Relaxed crystal structures

Zr2MoO4(PO4)2 (Pbcn), relaxed in HSE06:
{"group": "Pbcn", "cell": {"a": 12.452, "b": 9.219, "c": 9.369}, "sites": [["Zr", "8d", 0.1284, 0.2264, 0.0453], ["Mo", "4c", 0, 0.5372, 0.25], ["P", "8d", 0.1432, 0.1182, 0.3954], ["O", "8d", 0.0301, 0.1738, 0.4237], ["O", "8d", 0.0701, 0.3521, 0.8696], ["O", "8d", 0.0909, 0.4265, 0.1588], ["O", "8d", 0.1497, 0.0439, 0.9292], ["O", "8d", 0.1712, 0.1422, 0.2376], ["O", "8d", 0.2231, 0.1994, 0.4901]]}

Zr8Mo4SbO20(PO4)7 (P1), relaxed in HSE06:
{"group": "P1", "cell": {"a": 9.28, "b": 9.411, "c": 12.554, "alpha": 89.36, "beta": 89.47, "gamma": 90.28}, "sites": [["Zr", "1a", 0.2264, 0.0453, 0.1284], ["Zr", "1a", 0.7748, 0.9735, 0.8747], ["Zr", "1a", 0.2869, 0.5697, 0.3839], ["Zr", "1a", 0.7328, 0.4782, 0.6311], ["Zr", "1a", 0.2808, 0.9789, 0.6306], ["Zr", "1a", 0.7376, 0.0683, 0.3763], ["Zr", "1a", 0.2244, 0.4678, 0.8655], ["Zr", "1a", 0.7543, 0.5644, 0.1295], ["Mo", "1a", 0.5321, 0.2647, -0.0028], ["Mo", "1a", 0.4586, 0.7643, -0.009], ["Mo", "1a", 0.9729, 0.775, 0.5058], ["Mo", "1a", 0.0431, 0.2729, 0.506], ["Sb", "1a", 0.1149, 0.4092, 0.1563], ["P", "1a", 0.8825, 0.6208, 0.8606], ["P", "1a", 0.3934, 0.9152, 0.3616], ["P", "1a", 0.6255, 0.1267, 0.6453], ["P", "1a", 0.3926, 0.6316, 0.6483], ["P", "1a", 0.6184, 0.4164, 0.3649], ["P", "1a", 0.1209, 0.1193, 0.8578], ["P", "1a", 0.8775, 0.9115, 0.1448], ["O", "1a", 0.1762, 0.436, 0.0183], ["O", "1a", 0.8309, 0.5867, 0.9739], ["O", "1a", 0.3295, 0.9497, 0.4707], ["O", "1a", 0.6852, 0.0965, 0.5345], ["O", "1a", 0.3353, 0.6042, 0.5375], ["O", "1a", 0.6842, 0.4533, 0.4722], ["O", "1a", 0.1704, 0.0961, 0.9721], ["O", "1a", 0.8203, 0.9485, 0.0344], ["O", "1a", 0.3445, 0.8785, 0.0604], ["O", "1a", 0.6495, 0.1492, 0.931], ["O", "1a", 0.1474, 0.397, 0.4338], ["O", "1a", 0.8652, 0.6513, 0.5757], ["O", "1a", 0.1574, 0.1574, 0.5753], ["O", "1a", 0.8609, 0.8913, 0.4355], ["O", "1a", 0.3532, 0.6448, 0.9211], ["O", "1a", 0.6331, 0.388, 0.069], ["O", "1a", 0.4199, 0.1699, 0.0857], ["O", "1a", 0.5736, 0.8595, 0.9049], ["O", "1a", 0.0874, 0.6882, 0.4172], ["O", "1a", 0.9305, 0.3608, 0.5958], ["O", "1a", 0.0805, 0.8681, 0.5955], ["O", "1a", 0.9368, 0.1792, 0.4164], ["O", "1a", 0.4247, 0.3527, 0.9043], ["O", "1a", 0.5625, 0.6738, 0.0847], ["O", "1a", 0.0417, 0.9316, 0.1464], ["O", "1a", 0.9604, 0.0819, 0.8501], ["O", "1a", 0.4542, 0.4325, 0.3706], ["O", "1a", 0.5534, 0.5977, 0.6528], ["O", "1a", 0.4639, 0.0919, 0.6498], ["O", "1a", 0.5518, 0.9614, 0.3565], ["O", "1a", 0.043, 0.5865, 0.8478], ["O", "1a", 0.9202, 0.4413, 0.1691], ["O", "1a", 0.1468, 0.222, 0.1943], ["O", "1a", 0.8582, 0.7797, 0.8375], ["O", "1a", 0.3853, 0.7545, 0.3433], ["O", "1a", 0.6469, 0.285, 0.6703], ["O", "1a", 0.3673, 0.788, 0.6754], ["O", "1a", 0.6564, 0.2622, 0.3373], ["O", "1a", 0.142, 0.2759, 0.825], ["O", "1a", 0.8415, 0.7555, 0.1706], ["O", "1a", 0.2187, 0.5381, 0.2342], ["O", "1a", 0.7988, 0.531, 0.7807], ["O", "1a", 0.3104, 0.9904, 0.2731], ["O", "1a", 0.7034, 0.0344, 0.7274], ["O", "1a", 0.31, 0.5327, 0.7244], ["O", "1a", 0.675, 0.5174, 0.278], ["O", "1a", 0.2067, 0.0262, 0.7806], ["O", "1a", 0.8095, 1.0086, 0.2284]]}

Zr7GeMo4O16(PO4)8 (P1), relaxed in HSE06:
{"group": "P1", "cell": {"a": 9.123, "b": 9.277, "c": 12.312, "alpha": 90.2, "beta": 90.1, "gamma": 90.16}, "sites": [["Ge", "1a", 0.2299, 0.0449, 0.1236], ["Zr", "1a", 0.7757, 0.9557, 0.8753], ["Zr", "1a", 0.2713, 0.5492, 0.3646], ["Zr", "1a", 0.7246, 0.4534, 0.6314], ["Zr", "1a", 0.2707, 0.957, 0.6249], ["Zr", "1a", 0.7247, 0.0459, 0.3657], ["Zr", "1a", 0.2294, 0.4531, 0.8725], ["Zr", "1a", 0.7799, 0.5478, 0.1337], ["Mo", "1a", 0.5306, 0.2486, 0.0097], ["Mo", "1a", 0.4594, 0.7571, 0.0111], ["Mo", "1a", 0.9564, 0.7483, 0.4967], ["Mo", "1a", 0.0381, 0.2533, 0.5004], ["P", "1a", 0.1145, 0.371, 0.1408], ["P", "1a", 0.8819, 0.6041, 0.8599], ["P", "1a", 0.3697, 0.9089, 0.3433], ["P", "1a", 0.6196, 0.101, 0.6427], ["P", "1a", 0.3801, 0.6056, 0.6407], ["P", "1a", 0.6196, 0.3985, 0.3562], ["P", "1a", 0.126, 0.0989, 0.8622], ["P", "1a", 0.9061, 0.8954, 0.1432], ["O", "1a", 0.1739, 0.4038, 0.0285], ["O", "1a", 0.8227, 0.5776, 0.9736], ["O", "1a", 0.3184, 0.9375, 0.4594], ["O", "1a", 0.6738, 0.0734, 0.5277], ["O", "1a", 0.3296, 0.5784, 0.5245], ["O", "1a", 0.6649, 0.417, 0.474], ["O", "1a", 0.1838, 0.0712, 0.9763], ["O", "1a", 0.8422, 0.9194, 0.0305], ["O", "1a", 0.3449, 0.8817, 0.0781], ["O", "1a", 0.6495, 0.1296, 0.9438], ["O", "1a", 0.1545, 0.3685, 0.4297], ["O", "1a", 0.8451, 0.633, 0.5717], ["O", "1a", 0.1446, 0.1348, 0.577], ["O", "1a", 0.8426, 0.8648, 0.4249], ["O", "1a", 0.3522, 0.6296, 0.9418], ["O", "1a", 0.6351, 0.3733, 0.0831], ["O", "1a", 0.4078, 0.1558, 0.0959], ["O", "1a", 0.5704, 0.8447, 0.9171], ["O", "1a", 0.0655, 0.6517, 0.4054], ["O", "1a", 0.9289, 0.3505, 0.5906], ["O", "1a", 0.0697, 0.8434, 0.5862], ["O", "1a", 0.9249, 0.1603, 0.4097], ["O", "1a", 0.4327, 0.3403, 0.9103], ["O", "1a", 0.5762, 0.6711, 0.1029], ["O", "1a", 0.0709, 0.9247, 0.1452], ["O", "1a", 0.9607, 0.0706, 0.8555], ["O", "1a", 0.459, 0.439, 0.3412], ["O", "1a", 0.543, 0.5724, 0.6529], ["O", "1a", 0.4554, 0.0702, 0.6487], ["O", "1a", 0.5355, 0.9378, 0.3352], ["O", "1a", 0.046, 0.572, 0.8563], ["O", "1a", 0.9515, 0.4096, 0.1467], ["O", "1a", 0.1328, 0.2102, 0.1676], ["O", "1a", 0.856, 0.7616, 0.8286], ["O", "1a", 0.3403, 0.7493, 0.3157], ["O", "1a", 0.6453, 0.2588, 0.6746], ["O", "1a", 0.3557, 0.7647, 0.668], ["O", "1a", 0.6426, 0.2411, 0.3221], ["O", "1a", 0.1524, 0.2567, 0.83], ["O", "1a", 0.8816, 0.7361, 0.1739], ["O", "1a", 0.1964, 0.4669, 0.2223], ["O", "1a", 0.8023, 0.5043, 0.781], ["O", "1a", 0.2889, 1.0113, 0.266], ["O", "1a", 0.7, 0.0049, 0.7237], ["O", "1a", 0.2953, 0.5106, 0.7201], ["O", "1a", 0.7133, 0.4986, 0.2861], ["O", "1a", 0.2035, 0.0005, 0.7809], ["O", "1a", 0.8236, 0.9924, 0.223]]}

NaTi2(PO4)3 (R-3c), no spin, relaxed in HSE06:
{"group": "R-3c", "cell": {"a": 8.518, "c": 21.792}, "sites": [["Na", "6b", 0, 0, 0], ["Ti", "12c", 0, 0, 0.1447], ["P", "18e", 0.2872, 0, 0.25], ["O", "36f", 0.1744, 0.9786, 0.1927], ["O", "36f", 0.192, 0.1645, 0.0881]]}

NaZr2(PO4)3 (R-3c), no spin, relaxed in HSE06:
{"group": "R-3c", "cell": {"a": 8.84, "c": 22.766}, "sites": [["Na", "6b", 0, 0, 0], ["Zr", "12c", 0, 0, 0.1453], ["P", "18e", 0.2911, 0, 0.25], ["O", "36f", 0.1845, 0.9851, 0.1952], ["O", "36f", 0.194, 0.1704, 0.0868]]}

NaZr2N3O12 (R-3c), no spin, relaxed in HSE06:
{"group": "R-3c", "cell": {"a": 8.244, "c": 22.195}, "sites": [["Na", "6b", 0, 0, 0], ["Zr", "12c", 0, 0, 0.1511], ["N", "18e", 0.2983, 0, 0.25], ["O", "36f", 0.1972, 0.9828, 0.2003], ["O", "36f", 0.198, 0.1798, 0.0872]]}

HfZr7Mo4O16(PO4)8 (P1), relaxed in HSE06:
{"group": "P1", "cell": {"a": 9.214, "b": 9.364, "c": 12.453, "alpha": 89.99, "beta": 90.01, "gamma": 90.01}, "sites": [["Hf", "1a", 0.2271, 0.0453, 0.1278], ["Zr", "1a", 0.7738, 0.9548, 0.8719], ["Zr", "1a", 0.2735, 0.5456, 0.3713], ["Zr", "1a", 0.7263, 0.4547, 0.6284], ["Zr", "1a", 0.2734, 0.9549, 0.6281], ["Zr", "1a", 0.7263, 0.0453, 0.3714], ["Zr", "1a", 0.2264, 0.4547, 0.8717], ["Zr", "1a", 0.7741, 0.5454, 0.1287], ["Mo", "1a", 0.5371, 0.2499, 0.0005], ["Mo", "1a", 0.4624, 0.7503, 0.0007], ["Mo", "1a", 0.9624, 0.75, 0.4999], ["Mo", "1a", 0.0373, 0.2502, 0.4999], ["P", "1a", 0.1183, 0.3943, 0.1432], ["P", "1a", 0.8815, 0.6044, 0.857], ["P", "1a", 0.3809, 0.8964, 0.3562], ["P", "1a", 0.6184, 0.1043, 0.6432], ["P", "1a", 0.3816, 0.6046, 0.6431], ["P", "1a", 0.6183, 0.3957, 0.3568], ["P", "1a", 0.1187, 0.1043, 0.8569], ["P", "1a", 0.883, 0.8956, 0.1432], ["O", "1a", 0.1742, 0.4232, 0.0302], ["O", "1a", 0.8255, 0.5756, 0.97], ["O", "1a", 0.3254, 0.9249, 0.4694], ["O", "1a", 0.6743, 0.0756, 0.5302], ["O", "1a", 0.3261, 0.5759, 0.53], ["O", "1a", 0.6736, 0.4239, 0.47], ["O", "1a", 0.1745, 0.0757, 0.9698], ["O", "1a", 0.8268, 0.9241, 0.0302], ["O", "1a", 0.3508, 0.8693, 0.0707], ["O", "1a", 0.6485, 0.1311, 0.9303], ["O", "1a", 0.1482, 0.3694, 0.4296], ["O", "1a", 0.8516, 0.6309, 0.5705], ["O", "1a", 0.1478, 0.1309, 0.5706], ["O", "1a", 0.8517, 0.8692, 0.4294], ["O", "1a", 0.3526, 0.6303, 0.9301], ["O", "1a", 0.6469, 0.3696, 0.0712], ["O", "1a", 0.4258, 0.1575, 0.0908], ["O", "1a", 0.5729, 0.8423, 0.9101], ["O", "1a", 0.0729, 0.6581, 0.4092], ["O", "1a", 0.9268, 0.3421, 0.5906], ["O", "1a", 0.0731, 0.8417, 0.5906], ["O", "1a", 0.9265, 0.1586, 0.4092], ["O", "1a", 0.4269, 0.3412, 0.9094], ["O", "1a", 0.5735, 0.6592, 0.0914], ["O", "1a", 0.0451, 0.9294, 0.1496], ["O", "1a", 0.9563, 0.0707, 0.8504], ["O", "1a", 0.4562, 0.4298, 0.3499], ["O", "1a", 0.5438, 0.5707, 0.6499], ["O", "1a", 0.4561, 0.0707, 0.6495], ["O", "1a", 0.5434, 0.9298, 0.3498], ["O", "1a", 0.0439, 0.5709, 0.8508], ["O", "1a", 0.956, 0.4282, 0.1495], ["O", "1a", 0.1423, 0.2366, 0.171], ["O", "1a", 0.8574, 0.7622, 0.8291], ["O", "1a", 0.3567, 0.7385, 0.3284], ["O", "1a", 0.6425, 0.2621, 0.6711], ["O", "1a", 0.3577, 0.7625, 0.6708], ["O", "1a", 0.6422, 0.2379, 0.3287], ["O", "1a", 0.1426, 0.2622, 0.829], ["O", "1a", 0.8591, 0.7376, 0.171], ["O", "1a", 0.1993, 0.4894, 0.2231], ["O", "1a", 0.8006, 0.5095, 0.777], ["O", "1a", 0.3, 0.9914, 0.2765], ["O", "1a", 0.6993, 0.0096, 0.7233], ["O", "1a", 0.3002, 0.51, 0.7231], ["O", "1a", 0.7002, 0.4906, 0.2773], ["O", "1a", 0.1997, 0.0096, 0.7769], ["O", "1a", 0.8014, 0.9901, 0.2231]]}

Zr7TiMo4O16(PO4)8 (P1), relaxed in HSE06:
{"group": "P1", "cell": {"a": 9.167, "b": 9.315, "c": 12.376, "alpha": 90.09, "beta": 90.11, "gamma": 90.05}, "sites": [["Ti", "1a", 0.2244, 0.0447, 0.1254], ["Zr", "1a", 0.7738, 0.9554, 0.8734], ["Zr", "1a", 0.2722, 0.5474, 0.3682], ["Zr", "1a", 0.725, 0.4544, 0.6305], ["Zr", "1a", 0.2712, 0.9568, 0.6266], ["Zr", "1a", 0.7249, 0.0463, 0.3687], ["Zr", "1a", 0.2289, 0.4542, 0.8722], ["Zr", "1a", 0.7762, 0.546, 0.1309], ["Mo", "1a", 0.5343, 0.2494, 0.0048], ["Mo", "1a", 0.4611, 0.7549, 0.0062], ["Mo", "1a", 0.9591, 0.7494, 0.4988], ["Mo", "1a", 0.037, 0.2522, 0.5004], ["P", "1a", 0.1157, 0.3825, 0.1417], ["P", "1a", 0.8824, 0.6041, 0.8585], ["P", "1a", 0.3739, 0.9034, 0.349], ["P", "1a", 0.6186, 0.1033, 0.6427], ["P", "1a", 0.381, 0.6057, 0.6418], ["P", "1a", 0.6191, 0.3981, 0.3565], ["P", "1a", 0.1227, 0.1011, 0.8604], ["P", "1a", 0.894, 0.8945, 0.1433], ["O", "1a", 0.1723, 0.4153, 0.0292], ["O", "1a", 0.8262, 0.5759, 0.9722], ["O", "1a", 0.3172, 0.9345, 0.4623], ["O", "1a", 0.6745, 0.076, 0.5288], ["O", "1a", 0.3288, 0.577, 0.527], ["O", "1a", 0.6683, 0.4208, 0.4726], ["O", "1a", 0.1775, 0.0732, 0.9752], ["O", "1a", 0.8346, 0.9197, 0.0303], ["O", "1a", 0.3468, 0.8755, 0.0733], ["O", "1a", 0.6518, 0.1315, 0.9369], ["O", "1a", 0.1518, 0.3685, 0.4302], ["O", "1a", 0.8476, 0.6325, 0.5714], ["O", "1a", 0.1443, 0.1332, 0.5752], ["O", "1a", 0.8472, 0.8679, 0.4277], ["O", "1a", 0.3535, 0.6294, 0.9365], ["O", "1a", 0.6396, 0.3731, 0.0783], ["O", "1a", 0.4179, 0.156, 0.0909], ["O", "1a", 0.5711, 0.8455, 0.9135], ["O", "1a", 0.0689, 0.6549, 0.4078], ["O", "1a", 0.927, 0.3471, 0.5905], ["O", "1a", 0.0711, 0.8425, 0.5892], ["O", "1a", 0.9257, 0.1598, 0.4091], ["O", "1a", 0.4293, 0.3406, 0.9089], ["O", "1a", 0.5771, 0.6683, 0.0982], ["O", "1a", 0.0573, 0.9329, 0.1472], ["O", "1a", 0.9593, 0.0689, 0.8528], ["O", "1a", 0.4575, 0.4349, 0.3448], ["O", "1a", 0.5436, 0.5727, 0.6521], ["O", "1a", 0.4553, 0.0708, 0.6477], ["O", "1a", 0.5379, 0.9353, 0.3434], ["O", "1a", 0.0456, 0.5721, 0.8525], ["O", "1a", 0.9525, 0.4146, 0.1488], ["O", "1a", 0.1427, 0.2223, 0.1669], ["O", "1a", 0.8557, 0.7615, 0.8288], ["O", "1a", 0.3479, 0.7442, 0.3223], ["O", "1a", 0.6428, 0.2609, 0.6733], ["O", "1a", 0.3566, 0.7646, 0.6683], ["O", "1a", 0.643, 0.2404, 0.3251], ["O", "1a", 0.1474, 0.2591, 0.8308], ["O", "1a", 0.8751, 0.7357, 0.1728], ["O", "1a", 0.1963, 0.4772, 0.2231], ["O", "1a", 0.8016, 0.5061, 0.7795], ["O", "1a", 0.2955, 0.9989, 0.2661], ["O", "1a", 0.699, 0.0073, 0.7231], ["O", "1a", 0.2975, 0.5113, 0.7213], ["O", "1a", 0.7075, 0.4963, 0.2825], ["O", "1a", 0.2039, 0.0049, 0.7803], ["O", "1a", 0.8115, 0.9895, 0.2231]]}

Zr8Mo4O16(NO4)(PO4)7 (P1), relaxed in HSE06:
{"group": "P1", "cell": {"a": 9.166, "b": 9.324, "c": 12.322, "alpha": 90.42, "beta": 90.38, "gamma": 89.69}, "sites": [["Zr", "1a", 0.2264, 0.0453, 0.1284], ["Zr", "1a", 0.7711, 0.936, 0.8675], ["Zr", "1a", 0.263, 0.5232, 0.361], ["Zr", "1a", 0.7209, 0.4346, 0.625], ["Zr", "1a", 0.2673, 0.9339, 0.6263], ["Zr", "1a", 0.7156, 0.0252, 0.3646], ["Zr", "1a", 0.2254, 0.4399, 0.8771], ["Zr", "1a", 0.7891, 0.5283, 0.1277], ["Mo", "1a", 0.541, 0.2366, 0.001], ["Mo", "1a", 0.4654, 0.7372, 0.0062], ["Mo", "1a", 0.9531, 0.729, 0.4945], ["Mo", "1a", 0.033, 0.23, 0.4915], ["N", "1a", 0.1197, 0.3816, 0.138], ["P", "1a", 0.881, 0.588, 0.853], ["P", "1a", 0.3729, 0.8765, 0.352], ["P", "1a", 0.6113, 0.0847, 0.6396], ["P", "1a", 0.3716, 0.5802, 0.6397], ["P", "1a", 0.6152, 0.3775, 0.3494], ["P", "1a", 0.1136, 0.0914, 0.8551], ["P", "1a", 0.8862, 0.8797, 0.1402], ["O", "1a", 0.1653, 0.4, 0.0361], ["O", "1a", 0.8255, 0.564, 0.9675], ["O", "1a", 0.326, 0.9011, 0.4688], ["O", "1a", 0.6608, 0.0572, 0.5236], ["O", "1a", 0.3144, 0.5496, 0.5252], ["O", "1a", 0.6654, 0.4003, 0.466], ["O", "1a", 0.173, 0.0633, 0.9689], ["O", "1a", 0.8324, 0.899, 0.0243], ["O", "1a", 0.3585, 0.8644, 0.075], ["O", "1a", 0.6442, 0.1102, 0.9291], ["O", "1a", 0.1456, 0.3433, 0.4165], ["O", "1a", 0.8398, 0.6146, 0.5669], ["O", "1a", 0.1423, 0.11, 0.5641], ["O", "1a", 0.8434, 0.8494, 0.4225], ["O", "1a", 0.3491, 0.6151, 0.94], ["O", "1a", 0.6599, 0.3536, 0.0679], ["O", "1a", 0.4296, 0.1523, 0.0956], ["O", "1a", 0.5715, 0.8223, 0.9089], ["O", "1a", 0.0609, 0.6314, 0.4031], ["O", "1a", 0.9253, 0.3273, 0.5826], ["O", "1a", 0.0662, 0.8215, 0.5851], ["O", "1a", 0.9174, 0.1375, 0.4027], ["O", "1a", 0.4287, 0.3293, 0.9102], ["O", "1a", 0.5835, 0.6475, 0.0953], ["O", "1a", 0.045, 0.9262, 0.1506], ["O", "1a", 0.9503, 0.0596, 0.8493], ["O", "1a", 0.4546, 0.4206, 0.3373], ["O", "1a", 0.5354, 0.5474, 0.646], ["O", "1a", 0.4487, 0.0531, 0.6502], ["O", "1a", 0.5368, 0.9023, 0.3411], ["O", "1a", 0.0447, 0.5574, 0.8496], ["O", "1a", 0.9749, 0.4113, 0.1452], ["O", "1a", 0.1409, 0.243, 0.1683], ["O", "1a", 0.8545, 0.7441, 0.8201], ["O", "1a", 0.3382, 0.7211, 0.3195], ["O", "1a", 0.6396, 0.242, 0.6696], ["O", "1a", 0.3481, 0.7394, 0.6679], ["O", "1a", 0.632, 0.2184, 0.3192], ["O", "1a", 0.14, 0.2488, 0.8272], ["O", "1a", 0.8734, 0.7211, 0.1715], ["O", "1a", 0.1937, 0.4702, 0.2056], ["O", "1a", 0.8012, 0.4876, 0.7745], ["O", "1a", 0.2919, 0.9831, 0.2793], ["O", "1a", 0.6963, -0.0128, 0.7168], ["O", "1a", 0.2938, 0.4885, 0.7238], ["O", "1a", 0.7085, 0.4696, 0.2749], ["O", "1a", 0.1923, -0.0073, 0.7749], ["O", "1a", 0.7927, 0.9722, 0.2155]]}

Na2Zr4(NO4)(PO4)5 (C2), no spin, relaxed in HSE06:
{"group": "C2", "cell": {"a": 15.131, "b": 8.742, "c": 9.024, "beta": 123.13}, "sites": [["Na", "4c", 0.245, 0, 0.7582], ["Zr", "4c", 0.1, 0.4856, 0.804], ["Zr", "4c", 0.0996, 0.9973, 0.3173], ["P", "2a", 0, 0.2847, 0], ["P", "4c", 0.1447, 0.8443, 0.0012], ["P", "4c", 0.1481, 0.64, 0.4992], ["N", "2b", 0, 0.2047, 0.5], ["O", "4c", 0.0485, 0.578, 0.3339], ["O", "4c", 0.0499, 0.9125, 0.8322], ["O", "4c", 0.052, 0.2933, 0.6467], ["O", "4c", 0.0611, 0.186, 0.1654], ["O", "4c", 0.0717, 0.1153, 0.4957], ["O", "4c", 0.0799, 0.3838, 0.9914], ["O", "4c", 0.1392, 0.883, 0.1614], ["O", "4c", 0.1471, 0.6705, 0.9837], ["O", "4c", 0.149, 0.5949, 0.6633], ["O", "4c", 0.1501, 0.8152, 0.4945], ["O", "4c", 0.2446, 0.5745, 0.5079], ["O", "4c", 0.2446, 0.9121, 0.0234]]}

Zr8Mo4O16(AsO4)(PO4)7 (P1), relaxed in HSE06:
{"group": "P1", "cell": {"a": 9.246, "b": 9.387, "c": 12.508, "alpha": 89.72, "beta": 89.77, "gamma": 90.16}, "sites": [["Zr", "1a", 0.2264, 0.0453, 0.1284], ["Zr", "1a", 0.7739, 0.9635, 0.8733], ["Zr", "1a", 0.2785, 0.556, 0.3776], ["Zr", "1a", 0.7287, 0.4651, 0.63], ["Zr", "1a", 0.2763, 0.9654, 0.6297], ["Zr", "1a", 0.7311, 0.0555, 0.3743], ["Zr", "1a", 0.225, 0.4606, 0.869], ["Zr", "1a", 0.7646, 0.5541, 0.129], ["Mo", "1a", 0.5348, 0.2567, -0.0012], ["Mo", "1a", 0.4603, 0.7564, -0.0039], ["Mo", "1a", 0.9667, 0.7611, 0.5031], ["Mo", "1a", 0.0392, 0.2601, 0.5037], ["As", "1a", 0.1161, 0.4013, 0.1488], ["P", "1a", 0.8817, 0.612, 0.8587], ["P", "1a", 0.3863, 0.9044, 0.3594], ["P", "1a", 0.6211, 0.1143, 0.6445], ["P", "1a", 0.3859, 0.6163, 0.6456], ["P", "1a", 0.618, 0.4049, 0.3608], ["P", "1a", 0.1195, 0.1111, 0.8574], ["P", "1a", 0.8793, 0.9032, 0.1442], ["O", "1a", 0.1733, 0.4286, 0.0244], ["O", "1a", 0.8282, 0.5808, 0.9718], ["O", "1a", 0.3266, 0.9358, 0.4705], ["O", "1a", 0.6788, 0.0852, 0.5326], ["O", "1a", 0.3298, 0.5879, 0.5336], ["O", "1a", 0.6782, 0.4373, 0.4713], ["O", "1a", 0.1726, 0.0855, 0.971], ["O", "1a", 0.8222, 0.9359, 0.0325], ["O", "1a", 0.3481, 0.8729, 0.0664], ["O", "1a", 0.6487, 0.1398, 0.9299], ["O", "1a", 0.1468, 0.3822, 0.4331], ["O", "1a", 0.8578, 0.6394, 0.5732], ["O", "1a", 0.1519, 0.1427, 0.5735], ["O", "1a", 0.855, 0.8787, 0.4329], ["O", "1a", 0.352, 0.637, 0.9258], ["O", "1a", 0.6409, 0.3778, 0.0701], ["O", "1a", 0.4241, 0.1627, 0.0883], ["O", "1a", 0.5727, 0.8501, 0.9077], ["O", "1a", 0.0792, 0.6722, 0.4132], ["O", "1a", 0.9273, 0.3494, 0.594], ["O", "1a", 0.0758, 0.8537, 0.5933], ["O", "1a", 0.9311, 0.1672, 0.4133], ["O", "1a", 0.4251, 0.347, 0.9076], ["O", "1a", 0.5683, 0.6651, 0.0878], ["O", "1a", 0.0426, 0.9308, 0.1481], ["O", "1a", 0.958, 0.0757, 0.8505], ["O", "1a", 0.4547, 0.4307, 0.3593], ["O", "1a", 0.5474, 0.5825, 0.6515], ["O", "1a", 0.4593, 0.0796, 0.6501], ["O", "1a", 0.5469, 0.9435, 0.3538], ["O", "1a", 0.0431, 0.5779, 0.849], ["O", "1a", 0.9396, 0.434, 0.1588], ["O", "1a", 0.1447, 0.2313, 0.1826], ["O", "1a", 0.8576, 0.7704, 0.8332], ["O", "1a", 0.3691, 0.745, 0.3356], ["O", "1a", 0.6435, 0.2724, 0.6712], ["O", "1a", 0.3613, 0.7734, 0.673], ["O", "1a", 0.6484, 0.2486, 0.3333], ["O", "1a", 0.1422, 0.2683, 0.8269], ["O", "1a", 0.8499, 0.746, 0.1708], ["O", "1a", 0.2066, 0.5114, 0.2285], ["O", "1a", 0.799, 0.5196, 0.7789], ["O", "1a", 0.3043, 0.9907, 0.2754], ["O", "1a", 0.701, 0.0208, 0.7254], ["O", "1a", 0.3039, 0.5197, 0.7237], ["O", "1a", 0.6887, 0.5027, 0.2776], ["O", "1a", 0.2026, 0.0167, 0.779], ["O", "1a", 0.8044, 0.9988, 0.2261]]}
